Relaxed crystal structures

Cs2CoO3 (C2/m), relaxed in r2SCAN+rVV10:
{"group": "C2/m", "cell": {"a": 12.833, "b": 5.958, "c": 6.734, "beta": 92.83}, "sites": [["Cs", "4i", 0.077, 0, 0.75], ["Cs", "4i", 0.3736, 0, 0.6845], ["Co", "4i", 0.2661, 0, 0.1566], ["O", "4e", 0.25, 0.25, 0], ["O", "4i", 0.1713, 0, 0.3349], ["O", "4i", 0.3946, 0, 0.2535]]}

CsCoO2 (P212121), relaxed in r2SCAN+rVV10:
{"group": "P2_12_12_1", "cell": {"a": 5.8, "b": 5.892, "c": 8.195}, "sites": [["Cs", "4a", 0.0025, 0.2007, 0.1237], ["Co", "4a", 0.0051, 0.227, 0.6245], ["O", "4a", 0.0597, 0.0047, 0.7657], ["O", "4a", 0.2068, 0.6903, 0.0309]]}

CsCoO2 (I-42d), relaxed in HSE06:
{"group": "I-42d", "cell": {"a": 5.964, "c": 8.112}, "sites": [["Cs", "4b", 0, 0, 0.5], ["Co", "4a", 0, 0, 0], ["O", "8d", 0.0676, 0.25, 0.125]]}

Cs3CoO3F (P21/m), relaxed in r2SCAN+rVV10:
{"group": "P2_1/m", "cell": {"a": 9.544, "b": 5.954, "c": 6.585, "beta": 94.08}, "sites": [["Cs", "2e", 0.1755, 0.25, 0.6899], ["Cs", "2e", 0.777, 0.25, 0.7329], ["Cs", "2e", 0.5109, 0.25, 0.2278], ["Co", "2e", 0.0286, 0.25, 0.1576], ["O", "2a", 0, 0, 0], ["O", "2e", 0.2063, 0.25, 0.2461], ["O", "2e", 0.9074, 0.25, 0.3432], ["F", "2e", 0.4806, 0.25, 0.7747]]}
